Relaxed surfaces of NdMnO3 (Pnma)

Miller indices refer to the conventional cell with roughly a = 5.8 Å, b = 7.6 Å, c = 5.4 Å. A slab's termination, or an adsorbate's site, needn't be the most stable one. Unless it was free, the lattice is the bulk crystal's, which may come from another functional.

A (121) slab (12 Mn, 12 Nd and 36 O atoms, net moment 48 μB), relaxed in r2SCAN+U with the first 24 atoms held:
60
Lattice="7.987 0 0 -0.5903 11.0058 0 0 0 23.4331" pbc="T T F"
O 0.563 6.093 8.927
O 4.428 9.367 8.907
O -0.139 3.474 9.279
O 3.726 6.748 9.259
O 4.852 1.068 9.428
O -0.236 8.844 9.405
O 1.844 10.537 9.937
Nd 1.894 7.978 10.232
Nd 5.779 7.893 10.312
O 6.133 5.512 10.438
O 2.445 4.448 10.496
Mn 0.295 4.98 10.467
Mn 4.289 4.98 10.467
Mn 0 10.482 10.467
Mn 3.993 10.482 10.467
Nd 2.798 2.066 10.622
Nd 6.683 1.981 10.702
O 6.143 10.428 10.997
O 0.827 1.115 11.529
O 3.726 8.891 11.506
O 4.852 3.211 11.675
O 0.729 6.485 11.655
O 4.15 0.592 12.027
O 0.027 3.866 12.007
O 3.834 6.173 6.689
O -0.311 9.553 6.709
O 4.225 0.523 6.783
O 0.436 4.054 6.795
O 6.337 2.213 7.253
Nd 5.762 10.761 7.545
Mn 4.048 7.657 7.633
Mn 0.003 7.957 7.627
Nd 1.629 10.658 7.612
Mn 4.409 2.153 7.688
Mn 0.309 2.424 7.666
O 1.95 8.303 7.736
O 6.156 7.338 7.77
Nd 2.367 4.872 7.912
Nd 6.478 4.933 7.857
O 2.394 2.289 8.002
O 0.175 0.754 8.623
O 4.516 3.865 8.641
O 4.062 6.095 12.292
O 0.414 9.206 12.311
O 6.184 7.67 12.932
Nd 6.209 5.088 13.022
Nd 2.1 5.029 13.078
O 6.626 1.658 13.198
O 2.42 2.622 13.164
Mn 4.168 7.806 13.245
Mn 0.586 2.004 13.306
Mn 4.525 2.304 13.301
Mn 0.28 7.536 13.268
Nd 6.357 10.309 13.322
Nd 2.224 10.204 13.389
O 2.24 7.745 13.68
O 0.153 5.906 14.139
O 0.901 0.408 14.224
O 4.739 3.789 14.243
O 4.351 9.437 14.151

A (121) slab with H added as an adsorbate (1 H, 12 Mn, 12 Nd and 36 O atoms, net moment 49 μB), relaxed in r2SCAN+U with the first 18 atoms held:
61
Lattice="7.987 0 0 -0.5903 11.0058 0 0 0 23.4331" pbc="T T F"
O 3.834 6.173 6.69
O -0.311 9.553 6.709
O 4.225 0.522 6.783
O 0.436 4.054 6.795
O 6.337 2.213 7.253
Nd 5.762 10.761 7.545
Mn 4.048 7.657 7.633
Mn 0.003 7.957 7.627
Nd 1.629 10.658 7.612
Mn 4.409 2.153 7.688
Mn 0.309 2.424 7.666
O 1.95 8.303 7.736
O 6.156 7.338 7.77
Nd 2.367 4.872 7.912
Nd 6.478 4.933 7.857
O 2.394 2.289 8.002
O 0.175 0.754 8.623
O 4.516 3.865 8.641
O 4.429 9.264 8.703
O 0.517 6.238 8.76
O 4.766 1.161 9.449
O -0.145 3.584 9.362
O 3.753 6.642 9.41
O -0.244 8.954 9.492
O 1.979 10.573 9.94
Nd 1.897 7.991 10.202
Nd 5.738 7.954 10.315
Mn 4.255 5.071 10.415
O 6.144 5.586 10.431
Mn -0.056 10.573 10.432
Mn 3.931 10.558 10.412
Nd 2.722 2.163 10.531
O 2.371 4.536 10.483
Mn 0.277 5.05 10.47
Nd 6.536 2.147 10.658
O 5.891 10.593 10.87
O 0.703 1.215 11.333
O 3.708 8.986 11.414
O 4.727 3.519 11.462
O 0.703 6.482 11.602
O 0.313 9.466 12.138
O 4.054 0.873 12.159
O 0.014 3.897 12.177
O 4.018 6.28 12.278
O 6.095 7.81 12.917
Nd 2.203 5.093 13.041
Nd 6.085 5.218 12.957
O 6.455 1.876 13.111
O 2.358 2.743 13.065
Mn 0.463 2.192 13.167
Mn 4.363 2.486 13.212
Mn 0.214 7.721 13.153
Mn 4.097 7.979 13.238
Nd 6.195 10.502 13.208
Nd 2.11 10.387 13.336
O 2.19 7.943 13.611
O 0.749 0.599 14.095
O 4.481 4.088 14.105
O 4.263 9.656 14.114
O 0.12 5.875 14.298
H 0.146 6.05 15.243

A (121) slab with H added as an adsorbate (1 H, 12 Mn, 12 Nd and 36 O atoms, net moment 49 μB), relaxed in r2SCAN+U with the first 18 atoms held:
61
Lattice="7.987 0 0 -0.5903 11.0058 0 0 0 23.4331" pbc="T T F"
O 3.834 6.173 6.69
O -0.311 9.553 6.709
O 4.225 0.522 6.783
O 0.436 4.054 6.795
O 6.337 2.213 7.253
Nd 5.762 10.761 7.545
Mn 4.048 7.657 7.633
Mn 0.003 7.957 7.627
Nd 1.629 10.658 7.612
Mn 4.409 2.153 7.688
Mn 0.309 2.424 7.666
O 1.95 8.303 7.736
O 6.156 7.338 7.77
Nd 2.367 4.872 7.912
Nd 6.478 4.933 7.857
O 2.394 2.289 8.002
O 0.175 0.754 8.623
O 4.516 3.865 8.641
O 0.52 6.279 8.63
O 4.42 9.261 8.763
O -0.186 3.535 9.344
O 4.758 1.1 9.449
O 3.798 6.585 9.409
O -0.235 8.906 9.496
O 1.906 10.522 9.977
Nd 1.93 7.952 10.164
Nd 5.796 7.881 10.316
O 2.199 4.464 10.417
Mn 0.279 5.03 10.421
Mn 4.248 5.008 10.441
O 6.318 5.528 10.444
Mn -0.057 10.522 10.415
Mn 3.947 10.526 10.442
Nd 2.683 2.122 10.535
Nd 6.556 2.102 10.659
O 5.974 10.547 10.866
O 0.72 1.12 11.393
O 4.683 3.425 11.424
O 0.754 6.485 11.519
O 3.743 8.976 11.481
O 4.051 0.765 12.134
O 4.003 6.092 12.13
O 0.247 9.323 12.224
O 0.018 3.762 12.255
O 6.168 7.719 12.907
Nd 2.051 5.035 13.038
Nd 6.179 5.165 12.993
O 6.444 1.769 13.106
O 2.357 2.664 13.101
Mn 0.44 2.129 13.219
Mn 4.383 2.423 13.198
Mn 0.198 7.622 13.191
Mn 4.04 7.832 13.171
Nd 6.255 10.432 13.188
Nd 1.992 10.365 13.285
O 2.067 7.955 13.633
O 0.712 0.46 14.127
O 4.583 3.955 14.125
O 0.127 5.982 14.076
O 4.244 9.697 14.363
H 4.217 9.468 15.295

A (121) slab with H added as an adsorbate (1 H, 12 Mn, 12 Nd and 36 O atoms, net moment 49 μB), relaxed in r2SCAN+U with the first 18 atoms held:
61
Lattice="7.987 0 0 -0.5903 11.0058 0 0 0 23.4331" pbc="T T F"
O 3.834 6.173 6.69
O -0.311 9.553 6.709
O 4.225 0.522 6.783
O 0.436 4.054 6.795
O 6.337 2.213 7.253
Nd 5.762 10.761 7.545
Mn 4.048 7.657 7.633
Mn 0.003 7.957 7.627
Nd 1.629 10.658 7.612
Mn 4.409 2.153 7.688
Mn 0.309 2.424 7.666
O 1.95 8.303 7.736
O 6.156 7.338 7.77
Nd 2.367 4.872 7.912
Nd 6.478 4.933 7.857
O 2.394 2.289 8.002
O 0.175 0.754 8.623
O 4.516 3.865 8.641
O 0.512 6.263 8.696
O 4.417 9.268 8.747
O -0.156 3.58 9.353
O 3.78 6.628 9.435
O 4.749 1.132 9.452
O -0.241 8.937 9.489
O 1.919 10.54 9.972
Nd 1.927 7.987 10.18
Nd 5.781 7.925 10.331
O 2.306 4.52 10.428
Mn 0.276 5.069 10.437
Mn -0.06 10.56 10.408
Mn 3.938 10.556 10.441
Nd 2.71 2.17 10.533
Mn 4.235 5.059 10.466
O 6.181 5.559 10.452
Nd 6.541 2.153 10.643
O 5.95 10.595 10.854
O 0.723 1.169 11.367
O 4.683 3.462 11.439
O 0.713 6.522 11.52
O 3.742 9.005 11.483
O 4.05 0.806 12.148
O 0.006 3.852 12.192
O 0.218 9.404 12.211
O 3.957 6.147 12.304
O 6.165 7.791 12.9
Nd 6.139 5.23 13.021
O 6.457 1.83 13.069
O 2.339 2.723 13.097
Nd 2.026 5.104 13.085
Mn 0.439 2.195 13.175
Mn 4.388 2.461 13.199
Mn 0.163 7.701 13.201
Mn 4.01 7.915 13.219
Nd 6.224 10.494 13.174
Nd 1.959 10.44 13.294
O 2.003 8.065 13.66
O 0.681 0.562 14.109
O 0.092 6.045 14.088
O 4.618 3.942 14.171
O 4.224 9.776 14.376
H 4.199 9.557 15.313

A (121) slab with H added as an adsorbate (1 H, 12 Mn, 12 Nd and 36 O atoms, net moment 49 μB), relaxed in r2SCAN+U with the first 18 atoms held:
61
Lattice="7.987 0 0 -0.5903 11.0058 0 0 0 23.4331" pbc="T T F"
O 3.834 6.173 6.69
O -0.311 9.553 6.709
O 4.225 0.522 6.783
O 0.436 4.054 6.795
O 6.337 2.213 7.253
Nd 5.762 10.761 7.545
Mn 4.048 7.657 7.633
Mn 0.003 7.957 7.627
Nd 1.629 10.658 7.612
Mn 4.409 2.153 7.688
Mn 0.309 2.424 7.666
O 1.95 8.303 7.736
O 6.156 7.338 7.77
Nd 2.367 4.872 7.912
Nd 6.478 4.933 7.857
O 2.394 2.289 8.002
O 0.175 0.754 8.623
O 4.516 3.865 8.641
O 0.519 6.229 8.734
O 4.415 9.282 8.752
O -0.145 3.564 9.345
O 3.768 6.637 9.399
O 4.783 1.116 9.456
O -0.229 8.923 9.511
O 1.906 10.54 9.974
Nd 1.934 7.975 10.167
Nd 5.773 7.918 10.299
Mn 4.275 5.04 10.419
Mn 0.268 5.064 10.431
O 6.144 5.577 10.394
Mn 3.952 10.545 10.428
O 2.39 4.524 10.467
Mn -0.034 10.536 10.462
Nd 2.737 2.16 10.577
Nd 6.584 2.128 10.681
O 5.997 10.554 10.889
O 4.755 3.468 11.431
O 3.729 8.986 11.449
O 0.75 1.131 11.46
O 0.718 6.541 11.51
O 0.013 3.926 12.038
O 4.083 0.773 12.123
O 4.042 6.242 12.283
O 0.299 9.359 12.328
O 6.146 7.779 12.899
Nd 2.118 5.116 13.019
Nd 6.17 5.185 12.984
O 2.466 2.747 13.088
O 6.418 1.803 13.154
Mn 0.504 2.218 13.196
Mn 4.443 2.443 13.225
Mn 0.227 7.631 13.184
Mn 4.13 7.878 13.222
Nd 6.163 10.434 13.208
Nd 2.207 10.268 13.312
O 2.192 7.853 13.574
O 0.143 6.014 14.061
O 4.281 9.54 14.133
O 4.656 3.991 14.159
O 0.798 0.334 14.407
H 0.761 0.58 15.335

A (121) slab with H added as an adsorbate (1 H, 12 Mn, 12 Nd and 36 O atoms, net moment 49 μB), relaxed in r2SCAN+U with the first 18 atoms held:
61
Lattice="7.987 0 0 -0.5903 11.0058 0 0 0 23.4331" pbc="T T F"
O 3.834 6.173 6.69
O -0.311 9.553 6.709
O 4.225 0.522 6.783
O 0.436 4.054 6.795
O 6.337 2.213 7.253
Nd 5.762 10.761 7.545
Mn 4.048 7.657 7.633
Mn 0.003 7.957 7.627
Nd 1.629 10.658 7.612
Mn 4.409 2.153 7.688
Mn 0.309 2.424 7.666
O 1.95 8.303 7.736
O 6.156 7.338 7.77
Nd 2.367 4.872 7.912
Nd 6.478 4.933 7.857
O 2.394 2.289 8.002
O 0.175 0.754 8.623
O 4.516 3.865 8.641
O 0.516 6.226 8.732
O 4.419 9.292 8.764
O -0.153 3.572 9.356
O 3.775 6.623 9.417
O 4.794 1.114 9.452
O -0.237 8.91 9.49
O 1.886 10.521 9.936
Nd 1.916 7.985 10.177
Nd 5.783 7.938 10.304
Mn 0.284 5.043 10.432
O 6.16 5.577 10.444
Mn -0.03 10.549 10.417
Mn 3.959 10.532 10.438
O 2.375 4.527 10.48
Mn 4.269 5.052 10.46
Nd 2.751 2.157 10.557
Nd 6.586 2.111 10.693
O 6.04 10.547 10.903
O 0.77 1.184 11.341
O 3.746 8.938 11.42
O 4.757 3.51 11.53
O 0.697 6.501 11.528
O 4.067 0.723 12.031
O 0.024 3.862 12.143
O 0.352 9.322 12.251
O 4.032 6.221 12.377
O 6.187 7.768 12.891
Nd 2.059 5.11 13.042
Nd 6.23 5.271 12.96
O 6.562 1.765 13.116
O 2.361 2.751 13.126
Mn 0.525 2.147 13.186
Mn 4.475 2.381 13.244
Mn 0.262 7.664 13.194
Mn 4.116 7.93 13.223
Nd 6.299 10.431 13.241
Nd 2.145 10.348 13.34
O 2.169 7.897 13.611
O 0.834 0.524 14.122
O 0.138 6.035 14.094
O 4.301 9.574 14.102
O 4.692 4.119 14.4
H 4.792 4.014 15.349

A (121) slab (12 Mn, 12 Nd and 36 O atoms, net moment 48 μB), relaxed in r2SCAN+U with the first 18 atoms held:
60
Lattice="7.987 0 0 -0.5903 11.0058 0 0 0 23.4331" pbc="T T F"
O 3.834 6.173 6.69
O -0.311 9.553 6.709
O 4.225 0.522 6.783
O 0.436 4.054 6.795
O 6.337 2.213 7.253
Nd 5.762 10.761 7.545
Mn 4.048 7.657 7.633
Mn 0.003 7.957 7.627
Nd 1.629 10.658 7.612
Mn 4.409 2.153 7.688
Mn 0.309 2.424 7.666
O 1.95 8.303 7.736
O 6.156 7.338 7.77
Nd 2.367 4.872 7.912
Nd 6.478 4.933 7.857
O 2.394 2.289 8.002
O 0.175 0.754 8.623
O 4.516 3.865 8.641
O 0.511 6.236 8.729
O 4.421 9.277 8.735
O -0.141 3.578 9.357
O 3.774 6.633 9.414
O 4.77 1.122 9.452
O -0.237 8.932 9.498
O 1.918 10.541 9.963
Nd 1.923 7.985 10.18
Nd 5.771 7.93 10.312
Mn 0.278 5.054 10.447
Mn 4.256 5.059 10.447
O 6.152 5.568 10.441
Mn 3.947 10.547 10.437
Mn -0.047 10.552 10.436
Nd 2.722 2.167 10.543
O 2.367 4.537 10.465
Nd 6.561 2.131 10.663
O 5.973 10.57 10.889
O 0.73 1.185 11.349
O 4.722 3.477 11.45
O 3.739 8.967 11.416
O 0.708 6.515 11.522
O 4.043 0.821 12.13
O 0.023 3.869 12.16
O 4.01 6.259 12.327
O 0.301 9.36 12.259
O 6.147 7.795 12.896
Nd 6.156 5.217 13.01
O 6.477 1.828 13.091
O 2.364 2.749 13.075
Nd 2.088 5.125 13.08
Mn 0.483 2.174 13.173
Mn 4.394 2.471 13.197
Mn 0.217 7.664 13.173
Mn 4.09 7.948 13.217
Nd 6.226 10.468 13.238
Nd 2.104 10.372 13.358
O 2.144 7.921 13.58
O 0.767 0.58 14.107
O 4.586 3.989 14.137
O 0.119 6.055 14.076
O 4.255 9.594 14.101
